Relaxed structures: amorphous SiO2/HfO2 with an oxide layer of 75% Ag and 25% Sm

Each slab has the added oxide between SiO2 below and HfO2 above. Learned potentials melted, quenched and relaxed it. DFT then relaxed only its middle, for up to 12 steps.

A slab (Ag6Hf24O102Si24Sm2), relaxed in r2SCAN:
158
Lattice="10.5 0 0 0 10.5 0 0 0 29" pbc="T T F"
O 4.819 0.511 5.472
O 2.461 5.691 5.636
O 5.513 8.206 5.624
O 1.726 8.403 5.739
O 7.354 10.024 5.74
O 10.147 10.12 5.712
O 2.208 0.648 5.8
O 3.628 3.132 5.826
O 5.112 5.533 5.813
O 7.657 6.452 5.777
O 10.402 6.494 6.006
Si 3.611 1.467 6.149
Si 5.764 9.775 6.067
Si 3.704 4.766 6.238
Si 6.106 6.777 6.216
Si 1.202 9.896 6.219
Si 1.471 6.856 6.273
Si 8.765 9.824 6.557
Si 8.962 6.721 6.748
O 8.879 8.307 7.153
O 8.666 0.412 7.746
O 3.866 1.414 7.749
O 5.441 9.821 7.674
O 6.324 6.992 7.821
O 1.096 9.805 7.823
O 8.414 3.063 7.894
O 3.632 4.993 7.859
O 1.766 6.825 7.882
O 8.94 5.704 8.027
Si 7.987 1.631 8.543
Si 5.03 0.634 8.566
O 6.371 1.542 8.616
Si 3.048 6.274 8.704
Si 8.961 4.293 8.824
O 4.09 7.516 8.902
O 0.04 3.918 9.185
Si 5.659 7.385 9.268
Si 0.807 9.498 9.389
O 0.63 7.93 9.779
O 9.89 10.105 9.872
O 4.508 0.481 10.05
O 8.447 1.686 10.105
O 8.021 4.355 10.18
O 2.857 5.671 10.212
O 6.279 6.202 10.184
O 5.687 8.566 10.436
O 1.882 10.146 10.428
O 8.991 6.653 10.767
Si 9.475 0.777 10.887
Si 7.649 5.727 10.896
Ag 0.971 3.825 11.06
Si 10.426 7.295 11.084
O 0.336 1.484 11.452
Si 4.501 0.954 11.59
O 3.285 7.852 11.589
Si 2.641 6.369 11.67
Si 1.655 0.53 11.787
O 1.005 6.316 11.814
Si 4.767 8.504 11.812
O 2.959 1.554 11.853
O 5.502 2.091 12.03
O 8.711 0.144 12.177
O 10.236 8.466 12.188
O 4.643 10.021 12.382
O 7.262 5.684 12.496
O 7.65 8.301 12.548
Si 8.946 9.181 12.824
O 3.253 5.482 12.902
O 5.353 7.513 12.975
O 1.518 10.379 13.21
Si 6.876 7.083 13.289
Ag 2.429 3.02 13.441
Ag 5.316 3.994 13.363
Ag 6.974 1.695 13.458
O 9.223 9.268 14.393
O 2.257 7.272 14.545
Si 2.844 5.803 14.552
O 7.288 6.982 14.823
O 1.883 4.506 14.915
Sm 1.123 9.117 15.013
O 8.173 1.643 15.191
O 6.226 3.994 15.46
O 4.175 5.659 15.47
O 9.26 4.799 15.678
Hf 8.351 10.242 15.977
O 10.487 7.433 16.132
Hf 7.948 3.351 16.171
Hf 8.655 6.695 16.268
O 6.151 10.18 16.255
O 10.284 0.115 16.394
Sm 0.694 4.217 16.919
Hf 5.244 4.964 16.978
Ag 5.435 8.321 17.172
O 8.168 8.507 17.237
O 1.844 9.248 17.328
O 7.219 5.598 17.442
O 1.984 5.899 17.623
O 1.532 2.192 17.708
O 6.652 2.68 17.717
O 8.087 0.538 17.798
O 9.27 3.176 17.811
Hf 5.975 0.837 17.852
Hf 0.883 7.581 17.997
Hf 0.689 0.327 18.215
O 4.735 6.56 18.22
O 4.059 3.983 18.276
O 9.738 6.147 18.266
O 4.172 1.046 18.451
O 10.267 8.961 18.955
Hf 2.89 2.394 19.199
Ag 3.695 9.319 19.173
Hf 8.41 9.479 19.234
Hf 8.291 2.238 19.257
Hf 3.153 5.767 19.252
Hf 8.086 5.879 19.294
O 9.698 0.817 19.551
O 2.027 7.421 19.723
O 6.893 0.584 19.778
O 1.931 0.687 19.796
O 7.416 4.087 19.837
O 1.945 4.153 19.783
O 7.391 7.693 19.759
O 3.173 2.368 21.413
O 8.425 2.368 21.431
O 3.168 5.867 21.412
O 8.421 5.872 21.43
O 3.174 9.381 21.414
O 8.429 9.378 21.431
O 0.643 2.368 21.617
O 5.9 2.37 21.623
O 0.64 5.867 21.613
O 5.895 5.872 21.617
O 0.646 9.37 21.619
O 5.901 9.373 21.622
Hf 1.761 0.62 21.899
Hf 7.015 0.621 21.916
Hf 1.757 4.118 21.896
Hf 7.011 4.121 21.913
Hf 1.755 7.619 21.895
Hf 7.01 7.621 21.914
Hf 4.42 2.37 23.004
Hf 9.677 2.366 23.014
Hf 4.419 5.87 23.001
Hf 9.675 5.866 23.013
Hf 4.423 9.373 23.002
Hf 9.68 9.368 23.014
O 0.327 0.617 23.434
O 3.129 0.625 23.374
O 5.569 0.62 23.436
O 8.384 0.621 23.392
O 0.322 4.117 23.431
O 3.126 4.121 23.37
O 5.566 4.123 23.431
O 8.379 4.119 23.387
O 0.323 7.614 23.429
O 3.126 7.622 23.364
O 5.565 7.62 23.432
O 8.38 7.621 23.387

A slab (Ag6Hf24O102Si24Sm2), relaxed in r2SCAN:
158
Lattice="10.5 0 0 0 10.5 0 0 0 29" pbc="T T F"
O 3.032 5.545 5.485
O 1.016 7.548 5.519
O 3.666 2.724 5.562
O 10.329 9.98 5.71
O 8.821 7.913 5.786
O 4.324 0.111 5.946
O 6.169 8.656 5.91
O 1.853 0.997 6.093
O 6.963 6.157 6.15
O 3.54 8.05 6.147
O 9.912 2.078 6.206
Si 2.386 6.914 6.167
Si 10.304 8.427 6.188
Si 3.625 4.202 6.251
Si 3.38 1.358 6.413
Si 0.332 0.782 6.529
Si 7.364 7.682 6.454
Si 4.714 9.126 6.491
O 7.902 3.769 6.638
O 5.187 4.408 6.619
O 10.488 4.592 6.93
Si 6.7 4.818 6.996
Si 9.413 3.357 7.074
O 2.556 3.998 7.475
O 1.871 6.428 7.651
O 10.494 8.426 7.819
Si 1.29 4.928 7.886
O 3.558 1.579 8.02
O 0.295 0.471 8.132
O 7.48 7.823 8.053
O 4.841 9.188 8.092
O 9.469 2.91 8.634
O 6.757 5.049 8.607
Si 10.331 9.633 8.908
O 4.723 3.605 9.234
O 8.753 9.783 9.179
Si 4.113 2.095 9.428
O 0.847 4.528 9.389
Si 7.763 8.543 9.432
Si 5.071 9.698 9.626
O 5.055 0.807 9.84
Si 5.678 4.787 9.796
Si 10.223 3.455 9.974
O 4.938 6.222 10.039
Ag 0.299 6.814 10.022
O 6.507 9.185 10.148
O 8.383 7.335 10.33
O 0.459 9.392 10.397
O 2.962 2.239 10.52
O 4.074 8.816 10.53
O 0.305 2.152 10.725
O 2.405 6.891 10.724
Si 3.935 7.226 10.859
O 9.473 4.307 11.12
O 6.332 4.198 11.151
Si 2.993 2.977 11.985
O 2.601 4.491 11.989
Si 8.428 7.382 11.973
Si 0.062 9.358 12.037
Si 0.42 1.863 12.32
O 9.003 8.869 12.256
O 9.576 6.351 12.408
O 4.491 2.735 12.548
O 4.336 7.019 12.494
O 10.461 0.363 12.646
Si 5.9 3.531 12.592
O 6.971 7.082 12.565
Si 9.56 4.66 12.77
O 1.919 2.082 12.858
Sm 1.855 6.396 12.903
O 1.074 8.535 12.912
O 6.91 2.396 13.111
O 9.826 2.786 13.08
Si 5.65 6.542 13.372
O 5.628 4.89 13.52
O 8.198 4.585 13.649
O 0.367 4.888 13.77
Hf 8.324 2.586 14.528
O 5.769 6.989 14.904
O 2.122 6.225 15.143
Ag 0.08 10.214 15.207
O 9.329 3.929 15.747
Sm 7.391 5.476 15.687
O 6.678 2.835 15.827
Hf 0.429 5.327 15.813
O 9.492 6.726 15.826
O 9.221 1.423 15.931
Ag 5.747 0.802 15.982
Ag 3.755 5.367 16.002
Ag 2.636 8.104 16.736
O 5.224 4.817 17.34
O 0.535 9.237 17.263
O 4.92 9.764 17.277
Ag 2.857 3.011 17.447
Hf 9.402 2.753 17.535
O 0.687 3.915 17.454
O 7.576 6.857 17.52
O 0.89 6.504 17.567
Hf 9.591 7.81 17.582
O 8.003 9.3 17.606
O 7.916 4.271 17.698
Hf 6.162 3.057 17.828
O 4.29 7.276 18.089
Hf 6.115 8.216 18.053
O 2.453 0.901 18.179
O 7.642 1.794 18.344
O 10.031 1.192 18.738
O 4.781 1.962 18.663
Hf 0.997 10.299 18.941
Hf 4.184 0.112 18.968
Hf 8.21 0.065 19.129
Hf 0.747 5.225 19.096
Hf 4.559 5.627 19.148
Hf 7.853 5.58 19.225
O 9.588 6.614 19.234
O 2.715 4.689 19.475
O 9.64 4.047 19.593
O 6.165 4.204 19.628
O 6.233 6.82 19.609
O 9.727 9.261 19.619
O 6.213 9.623 19.559
O 2.693 9.337 19.653
O 0.938 0.095 21.262
O 4.445 0.097 21.256
O 7.948 0.091 21.265
O 0.935 5.342 21.262
O 4.444 5.342 21.258
O 7.94 5.341 21.262
O 4.447 8.072 21.442
O 0.939 2.818 21.45
O 4.442 2.82 21.451
O 7.939 2.813 21.451
O 0.943 8.07 21.453
O 7.949 8.067 21.453
Hf 2.689 3.938 21.744
Hf 6.193 3.938 21.745
Hf 9.688 3.937 21.744
Hf 2.696 9.189 21.74
Hf 6.199 9.19 21.74
Hf 9.696 9.19 21.751
Hf 0.941 1.353 22.843
Hf 4.443 1.355 22.84
Hf 7.941 1.353 22.846
Hf 0.94 6.604 22.842
Hf 4.443 6.607 22.835
Hf 7.942 6.602 22.843
O 2.697 0.065 23.207
O 6.193 0.066 23.209
O 9.696 0.064 23.223
O 2.69 5.317 23.208
O 6.193 5.316 23.214
O 9.69 5.313 23.214
O 2.69 2.506 23.27
O 6.191 2.507 23.275
O 9.689 2.505 23.271
O 2.696 7.756 23.265
O 6.191 7.757 23.265
O 9.693 7.755 23.278

A slab (Ag6Hf24O102Si24Sm2), relaxed in r2SCAN:
158
Lattice="10.5 0 0 0 10.5 0 0 0 29" pbc="T T F"
O 9.397 2.346 5.405
O 0.727 4.237 5.438
O 8.346 4.826 5.412
Si 9.644 3.925 5.807
O 1.41 1.772 5.875
O 10.32 10.194 5.896
O 6.551 6.678 6.018
O 3.377 3.662 6.082
Si 10.37 1.303 6.191
Si 1.814 3.294 6.285
O 2.364 9.515 6.4
Si 7.235 5.285 6.528
O 4.699 8.564 6.624
O 6.019 4.172 6.673
O 4.219 6.012 6.943
Si 0.819 9.331 6.851
Si 5.361 7.169 7.01
Si 4.443 4.417 7.066
O 0.429 7.787 7.179
O 9.6 4.135 7.394
Si 3.451 9.07 7.528
O 9.992 1.498 7.772
O 1.483 3.366 7.883
O 7.773 5.666 8.038
O 2.749 7.837 8.366
O 0.869 9.965 8.351
Si 0.24 4.218 8.512
Si 1.226 7.245 8.527
O 5.928 7.349 8.538
O 4.053 10.207 8.531
O 4.112 3.984 8.591
O 0.948 5.666 8.624
Si 10.428 0.563 9.026
Si 7.319 6.773 9.153
O 8.293 7.998 9.544
O 9.158 10.341 9.642
O 6.188 0.596 9.844
O 9.85 3.795 9.824
Si 4.588 0.391 9.877
O 0.561 7.78 9.851
Si 3.637 3.46 10.049
O 4.018 1.884 10.123
O 0.778 1.274 10.176
O 2.082 3.489 10.528
O 7.178 6.058 10.589
Si 8.723 9.142 10.616
O 8.163 1.926 11.025
O 4.377 4.46 11.124
O 4.203 9.857 11.081
Si 9.191 3.18 11.184
Si 6.996 0.785 11.254
Si 1.338 2.256 11.357
Si 0.666 7.801 11.439
O 4.187 7.149 11.585
O 7.577 9.789 11.552
O 9.83 8.706 11.735
O 1.989 8.669 11.786
Si 3.59 8.636 11.947
O 8.29 4.246 12.023
O 10.475 2.806 12.094
Si 7.568 5.71 12.113
Si 4.504 5.674 12.186
O 0.663 6.375 12.152
O 5.969 1.143 12.443
O 2.285 1.581 12.418
O 6.046 5.559 12.75
Ag 6.23 3.259 13.01
O 8.406 6.543 13.175
O 3.616 5.471 13.534
O 3.913 9.028 13.479
Sm 3.943 0.985 13.705
Ag 1.399 6.79 13.992
Ag 9.586 8.325 14.25
O 4.309 3.103 14.505
Si 3.942 4.624 14.935
Ag 9.905 5.094 14.934
O 8.16 9.874 15.021
Ag 7.465 6.58 15.111
O 5.795 8.245 15.275
O 2.69 10.438 15.424
O 5.575 0.279 15.525
Hf 3.696 8.685 15.489
O 5.28 5.253 15.639
Si 6.683 9.572 15.564
Ag 6.255 2.903 15.767
O 2.207 7.423 15.75
O 2.709 4.718 15.929
Sm 9.117 0.398 17.133
O 0.479 9.635 17.145
O 0.529 1.77 17.22
O 0.106 4.444 17.152
O 6.997 9.587 17.213
O 3.981 9.526 17.333
Hf 2.058 0.383 17.386
O 3.812 1.68 17.45
O 7.161 1.72 17.383
O 7.452 4.465 17.408
Hf 1.897 5.938 17.356
O 0.133 7.031 17.449
O 7.427 6.986 17.368
O 3.931 6.857 17.46
Hf 5.709 5.799 17.57
Hf 5.486 0.488 17.786
Hf 9.072 5.681 17.91
Hf 0.368 3.095 18.733
O 5.259 4.25 18.688
O 2.149 4.276 18.662
Hf 0.335 8.464 18.848
Hf 7.424 3.036 18.912
Hf 7.319 8.395 18.941
O 9.027 9.478 18.911
Hf 3.699 3.005 18.96
Hf 3.825 8.279 18.958
O 2.141 9.541 19.026
O 9.08 1.789 19.219
O 2.051 6.99 19.221
O 9.16 4.272 19.312
O 5.571 9.55 19.265
O 1.98 1.779 19.363
O 5.581 1.796 19.399
O 5.657 6.972 19.353
O 9.009 7.008 19.446
O 0.31 2.903 21.016
O 3.816 2.899 21.014
O 7.316 2.901 21.015
O 0.308 8.155 21.029
O 3.815 8.151 21.026
O 7.317 8.153 21.028
O 0.317 0.375 21.215
O 3.817 0.372 21.212
O 7.318 0.373 21.215
O 0.318 5.628 21.222
O 3.818 5.626 21.218
O 7.319 5.626 21.22
Hf 2.067 1.488 21.497
Hf 5.569 1.488 21.497
Hf 9.067 1.491 21.5
Hf 2.068 6.741 21.511
Hf 5.57 6.739 21.511
Hf 9.067 6.744 21.515
Hf 0.318 4.152 22.604
Hf 3.818 4.15 22.6
Hf 7.319 4.15 22.603
Hf 0.316 9.408 22.61
Hf 3.818 9.406 22.607
Hf 7.318 9.405 22.609
O 2.069 0.053 23.028
O 5.566 0.053 23.029
O 9.068 0.055 23.031
O 2.067 2.858 22.968
O 5.567 2.857 22.97
O 9.066 2.858 22.975
O 2.071 5.298 23.034
O 5.568 5.297 23.033
O 9.069 5.299 23.035
O 2.065 8.111 22.982
O 5.567 8.111 22.983
O 9.065 8.112 22.99

A slab (Ag6Hf24O102Si24Sm2), relaxed in r2SCAN:
158
Lattice="10.5 0 0 0 10.5 0 0 0 29" pbc="T T F"
O 9.19 0.723 5.307
O 6.332 1.3 5.287
O 3.861 0.31 5.45
O 1.359 10.039 5.533
O 3.289 8.157 5.714
O 3.444 5.372 5.866
Si 7.74 1.018 6.061
Si 4.929 1.329 6.141
Si 2.856 9.693 6.096
Si 10.483 0.13 6.179
O 4.402 2.863 6.221
Si 3.821 6.833 6.493
O 5.456 6.79 6.51
Si 3.469 4.04 6.816
O 7.414 4.981 6.78
O 7.447 10.14 6.843
O 1.947 3.514 6.866
O 8.003 7.577 6.876
O 0.426 1.409 7.049
O 7.867 2.301 7.048
O 9.841 3.925 7.014
O 9.927 9.384 7.052
Si 6.879 6.454 7.205
Si 0.567 2.962 7.44
Si 8.284 3.799 7.475
Si 8.409 9.022 7.481
O 5.157 0.792 7.674
O 3.045 9.826 7.726
O 3.082 6.84 7.971
O 3.98 4.497 8.321
O 5.314 8.679 8.494
Si 4.472 10.071 8.5
O 6.716 6.516 8.824
O 0.556 2.949 9.058
O 8.104 3.951 9.067
O 8.279 9.181 9.073
Si 3.366 5.826 9.201
Ag 5.842 3.585 9.576
Si 5.761 7.549 9.627
O 2.026 1.031 9.881
O 4.361 10.488 10.026
O 2.082 5.471 10.108
O 4.498 6.602 10.111
Si 0.748 1.924 10.308
O 9.958 0.965 10.599
O 4.091 2.618 10.603
Si 7.899 9.26 10.632
Si 3.441 1.162 10.658
Si 8.465 4.375 10.654
O 9.956 5.038 10.716
O 6.59 8.278 10.821
O 7.485 0.321 10.878
O 7.281 5.239 11.237
Si 0.87 5.669 11.231
O 8.445 2.903 11.348
O 0.7 7.276 11.405
Si 8.632 1.314 11.483
O 9.174 8.909 11.575
O 1.032 2.617 11.721
O 3.217 0.68 12.174
Ag 5.4 2.887 12.221
Si 10.458 8.319 12.41
O 1.293 5.05 12.677
O 1.21 9.389 12.903
Ag 6.272 5.665 13.016
O 8.553 1.011 13.081
Si 2.386 10.461 13.318
Ag 3.335 5.662 13.511
Hf 1.082 3.185 13.63
O 9.996 7.761 13.818
O 6.096 0.147 13.873
O 6.697 2.779 13.869
Si 7.276 1.285 14.096
O 1.631 1.112 14.179
O 3.588 9.752 14.212
O 2.592 3.542 14.813
O 5.257 6.234 14.785
Ag 4.859 3.555 14.862
O 10.129 2.926 14.95
Si 4.937 10.363 14.975
O 2.43 7.301 15.309
Sm 0.673 8.63 15.469
O 7.787 1.107 15.6
O 4.613 1.155 15.864
Hf 4.192 7.315 15.983
O 5.385 9.183 16.066
Sm 2.491 1.758 16.265
Hf 9.346 1.955 16.457
O 2.214 9.97 16.604
O 9.923 10.37 16.567
Ag 6.324 4.575 17.149
O 3.885 5.807 17.343
O 0.631 2.279 17.576
O 8.034 3.113 17.562
O 3.546 3.255 17.865
O 0.569 8.108 17.899
O 4.171 8.252 18.012
O 7.662 8.786 18.142
Si 2.977 4.773 18.237
Hf 5.768 9.661 18.18
O 1.42 5.243 18.327
Hf 2.37 9.396 18.435
Hf 9.593 9.653 18.373
O 3.816 0.254 18.833
O 6.21 0.97 18.831
O 9.027 0.942 18.946
O 6.183 6.109 18.957
O 9.218 5.999 19.127
O 0.888 10.48 19.242
Hf 7.67 2.399 19.361
Hf 0.525 6.711 19.413
Hf 0.513 1.967 19.515
Hf 4.259 2.101 19.497
Hf 4.396 6.88 19.546
Hf 7.726 7.196 19.542
O 3.506 5.14 19.72
O 2.406 7.903 19.933
O 5.884 3.194 20.041
O 5.857 8.487 20
O 2.366 2.656 20.051
O 9.463 3.155 20.089
O 9.498 8.362 20.059
O 0.683 1.815 21.676
O 4.179 1.815 21.677
O 7.682 1.815 21.677
O 0.683 7.066 21.68
O 4.18 7.065 21.681
O 7.679 7.067 21.681
O 0.68 4.337 21.869
O 4.181 4.337 21.873
O 7.681 4.337 21.871
O 0.68 9.586 21.871
O 4.184 9.589 21.87
O 7.68 9.587 21.874
Hf 2.43 3.219 22.161
Hf 5.93 3.22 22.162
Hf 9.431 3.219 22.161
Hf 2.432 8.469 22.164
Hf 5.929 8.468 22.167
Hf 9.431 8.469 22.165
Hf 0.681 0.554 23.257
Hf 4.182 0.554 23.259
Hf 7.681 0.552 23.26
Hf 0.681 5.802 23.259
Hf 4.18 5.803 23.262
Hf 7.681 5.803 23.26
O 2.429 1.843 23.634
O 5.932 1.837 23.629
O 9.431 1.839 23.63
O 2.43 7.093 23.637
O 5.928 7.088 23.636
O 9.431 7.09 23.634
O 5.932 4.648 23.691
O 9.431 4.649 23.689
O 2.428 4.652 23.688
O 2.432 9.903 23.687
O 5.93 9.897 23.695
O 9.431 9.899 23.692

A slab (Ag6Hf24O102Si24Sm2), relaxed in r2SCAN:
158
Lattice="10.5 0 0 0 10.5 0 0 0 29" pbc="T T F"
O 3.067 4.83 5.473
O 4.667 7.1 5.541
O 5.625 4.54 5.593
O 2.52 8.545 5.668
O 5.421 1.825 5.854
O 1.335 2.779 5.883
O 0.708 10.421 5.926
Si 4.436 5.567 5.987
O 0.04 7.7 6.003
O 4.965 9.688 5.986
O 9.241 5.176 6.114
Si 4.02 8.399 6.277
O 3.071 0.876 6.374
O 7.597 3.036 6.352
Si 1.106 8.886 6.386
Si 1.522 1.25 6.489
Si 5.995 3.208 6.458
Si 2.011 4.146 6.515
Si 4.64 0.647 6.62
Si 10.241 6.297 6.781
O 1.077 5.396 6.969
Si 8.636 4.002 7.083
O 4.352 5.691 7.608
O 9.753 3.099 7.824
O 2.792 3.655 7.868
O 3.855 8.33 7.907
O 1.115 1.322 8.034
O 5.402 3.393 7.982
O 1.316 8.785 8.012
O 5.012 0.699 8.204
O 7.817 4.798 8.239
O 9.558 6.74 8.2
Si 4.153 4.334 8.467
Si 10.461 2.067 8.842
Ag 6.989 0.75 8.862
Si 2.661 8.774 8.93
Si 8.626 5.834 9.169
O 9.42 0.921 9.52
O 3.082 10.105 9.777
O 7.506 6.719 9.902
O 3.945 4.637 10.01
O 2.357 7.694 10.121
O 0.616 2.792 10.164
O 9.551 5.099 10.247
O 5.641 9.939 10.938
Si 9.41 0.212 11.028
Si 4.054 10.238 11.077
O 10.116 9.268 11.184
Si 6.958 6.611 11.418
Si 4.151 5.228 11.489
O 5.433 6.19 11.482
O 7.916 0.085 11.559
O 3.87 1.225 11.719
Si 2.623 7.76 11.728
Si 0.397 2.722 11.763
Si 9.37 5.312 11.84
O 10.069 1.34 12.028
O 7.225 8.057 12.03
O 3.661 8.966 12.042
O 3.008 6.213 12.09
Si 6.727 9.604 12.116
O 7.786 5.421 12.186
O 9.958 6.734 12.258
O 4.264 3.927 12.416
O 10.092 3.983 12.403
Si 10.315 8.295 12.527
O 6.17 2.134 12.743
Si 4.63 2.342 12.654
O 1.692 2.625 12.702
O 1.413 8.19 12.701
Ag 8.236 2.159 13.523
O 6.372 9.737 13.66
O 9.583 8.896 13.809
O 3.82 2.231 14.153
Si 2.194 2.549 14.23
Ag 0.083 0.021 14.684
O 8.701 3.919 14.802
Ag 6.126 0.87 14.89
O 2.286 4.014 14.981
O 1.481 1.523 15.219
Ag 7.823 8.946 15.301
Ag 0.119 4.495 15.599
O 5.626 5.343 15.615
Hf 4.123 4.042 15.844
O 5.763 2.719 15.91
Hf 7.256 4.14 15.978
O 3.561 5.395 17.413
O 7.594 8.14 17.406
O 3.87 2.916 17.475
O 7.649 5.481 17.505
Sm 5.564 6.902 17.548
O 3.616 8.081 17.549
O 0.042 0.25 17.635
O 4.055 0.324 17.62
Sm 1.975 1.537 17.593
O 0.075 2.893 17.589
O 7.535 2.938 17.62
O 0.36 8.068 17.639
O 7.339 0.427 17.682
O 0.346 5.594 17.695
Hf 5.601 1.604 17.933
Hf 9.084 1.621 18.147
Hf 2.038 6.933 18.072
Hf 9.173 6.954 18.057
Hf 3.833 9.478 19.131
Hf 0.326 4.17 19.186
Hf 3.783 4.221 19.184
O 5.617 8.427 19.233
Hf 0.349 9.495 19.203
Hf 7.32 9.483 19.156
O 2.072 3.137 19.308
O 5.593 3.095 19.314
Hf 7.358 4.273 19.254
O 5.601 5.597 19.496
O 2.068 8.308 19.524
O 9.071 8.339 19.492
O 2.055 0.299 19.556
O 9.066 3.078 19.614
O 2.154 5.642 19.65
O 9.058 5.647 19.648
O 5.63 0.415 19.653
O 9.068 0.356 19.709
O 0.339 4.478 21.31
O 3.836 4.476 21.312
O 7.336 4.477 21.31
O 0.338 9.728 21.308
O 3.836 9.726 21.309
O 7.338 9.727 21.307
O 0.339 1.755 21.503
O 3.838 1.754 21.504
O 7.337 1.754 21.503
O 0.338 7.004 21.504
O 3.838 7.003 21.507
O 7.339 7.003 21.503
Hf 2.087 0.641 21.793
Hf 5.587 0.641 21.792
Hf 9.088 0.641 21.792
Hf 2.087 5.89 21.795
Hf 5.588 5.89 21.795
Hf 9.088 5.89 21.794
Hf 0.339 3.226 22.893
Hf 3.838 3.226 22.894
Hf 7.338 3.226 22.893
Hf 0.338 8.477 22.893
Hf 3.839 8.476 22.894
Hf 7.338 8.476 22.891
O 2.089 2.079 23.318
O 5.588 2.08 23.317
O 9.087 2.079 23.317
O 2.085 4.521 23.27
O 5.587 4.522 23.269
O 9.088 4.519 23.266
O 2.088 7.33 23.319
O 5.589 7.331 23.317
O 9.088 7.329 23.318
O 2.086 9.771 23.267
O 5.588 9.772 23.266
O 9.086 9.77 23.264

A slab (Ag6Hf24O102Si24Sm2), relaxed in r2SCAN:
158
Lattice="10.5 0 0 0 10.5 0 0 0 29" pbc="T T F"
O 4.816 9.271 5.392
O 5.303 1.534 5.519
O 2.946 6.941 5.615
O 7.318 10.379 5.603
O 1.127 8.597 5.706
O 5.71 4.229 5.819
Si 5.718 0.02 5.966
O 1.994 0.681 6.036
O 5.503 6.865 6.1
Si 4.252 7.87 6.108
O 0.053 6.23 6.183
O 7.854 5.862 6.318
Si 1.434 7.113 6.301
O 9.991 10.393 6.309
Si 5.011 2.874 6.401
O 3.381 3.003 6.366
O 0.699 2.908 6.476
Si 1.025 9.971 6.535
Si 8.499 0.38 6.615
O 8.59 2.023 6.593
Si 6.28 5.552 6.607
Si 2.096 2.129 6.792
Si 9.253 5.872 7.15
Si 9.8 2.844 7.323
O 5.594 0.103 7.589
O 3.852 8.416 7.575
O 9.397 4.352 7.689
O 5.571 2.79 7.945
O 1.685 7.072 7.921
O 1.512 9.627 8.065
O 8.112 10.235 8.059
O 6.005 5.307 8.208
O 2.183 1.842 8.396
O 9.069 6.907 8.414
Si 2.499 8.381 8.457
O 10.091 1.973 8.659
Si 6.66 10.375 8.771
Si 5.738 3.947 9.084
Si 0.982 1.8 9.496
O 6.207 9.005 9.471
O 4.315 4.265 9.88
O 9.773 8.873 9.946
O 6.939 0.926 9.956
Si 9.183 7.358 9.973
O 2.944 8.241 9.99
O 1.026 0.391 10.292
O 6.739 3.503 10.255
O 1.029 2.949 10.615
O 7.741 7.378 10.733
O 10.118 6.415 10.9
Si 6.58 8.472 10.943
Si 10.341 10.015 10.938
Si 3.648 7.672 11.337
O 9.198 0.568 11.373
Si 7.599 0.676 11.42
O 4.805 1.832 11.455
Si 4 4.594 11.451
O 3.413 6.097 11.523
O 5.232 7.855 11.54
Si 6.017 2.862 11.624
O 7.034 9.716 11.914
Si 1.257 3.297 12.185
O 2.855 3.711 12.207
O 0.39 9.275 12.24
O 7.233 1.983 12.332
O 5.38 4.249 12.277
Si 10.293 6.043 12.487
O 2.95 8.57 12.495
O 0.262 4.496 12.57
O 1.037 6.901 13.118
Si 1.449 8.456 13.131
Sm 3.521 1.367 13.192
O 1.226 2.104 13.259
O 8.995 6.324 13.398
O 4.928 1.966 14.524
Ag 8.444 4.632 14.494
O 1.488 9.168 14.562
Ag 10.062 9.865 15.031
Ag 10.35 2.244 15.094
Ag 6.96 8.114 15.156
Ag 3.433 9.438 15.167
Ag 9.631 7.001 15.52
Sm 6.638 1.229 15.688
O 8.256 3.071 15.79
O 5.303 9.669 15.83
O 8.209 9.969 15.828
O 10.2 7.986 17.421
O 6.336 2.648 17.483
O 10.387 2.721 17.464
O 10.139 5.222 17.548
O 6.73 8.03 17.527
O 3.133 8.058 17.542
O 3.148 2.802 17.608
O 6.669 5.171 17.621
O 3.093 0.024 17.657
Hf 8.427 3.943 17.666
O 3.161 5.271 17.652
O 10.258 10.487 17.684
O 6.677 0.081 17.77
Hf 4.916 9.254 17.849
Hf 8.42 9.322 17.874
Hf 1.451 3.954 18.039
Hf 4.848 3.984 18.042
Hf 1.436 9.223 18.019
Hf 3.16 1.393 19.142
Hf 10.187 1.403 19.109
O 8.401 2.543 19.104
Hf 6.723 6.628 19.082
Hf 10.118 6.603 19.1
Hf 3.186 6.682 19.101
Hf 6.607 1.454 19.199
O 4.953 7.759 19.283
O 8.463 7.801 19.311
O 1.38 7.777 19.389
O 1.417 2.552 19.477
O 4.867 2.597 19.513
O 8.443 5.264 19.541
O 1.428 0.015 19.612
O 4.887 0.034 19.554
O 8.454 0.051 19.576
O 1.378 5.264 19.581
O 4.921 5.279 19.595
O 3.168 1.181 21.253
O 6.664 1.177 21.254
O 10.169 1.176 21.259
O 3.171 6.431 21.261
O 6.666 6.427 21.263
O 10.165 6.426 21.263
O 10.166 9.151 21.45
O 3.163 3.904 21.455
O 6.664 3.903 21.454
O 10.169 3.9 21.454
O 6.667 9.15 21.453
O 3.164 9.155 21.458
Hf 1.416 5.015 21.747
Hf 4.915 5.017 21.748
Hf 8.418 5.016 21.745
Hf 1.415 10.267 21.74
Hf 4.917 10.265 21.741
Hf 8.415 10.266 21.74
Hf 3.165 2.428 22.84
Hf 6.664 2.429 22.838
Hf 10.166 2.43 22.841
Hf 3.165 7.681 22.845
Hf 6.667 7.678 22.845
Hf 10.166 7.683 22.842
O 1.423 1.135 23.213
O 4.917 1.135 23.212
O 8.409 1.138 23.21
O 1.422 6.387 23.217
O 4.916 6.384 23.222
O 8.418 6.386 23.218
O 1.414 3.575 23.273
O 4.912 3.575 23.269
O 8.417 3.577 23.265
O 1.411 8.828 23.267
O 4.917 8.824 23.266
O 8.417 8.828 23.266
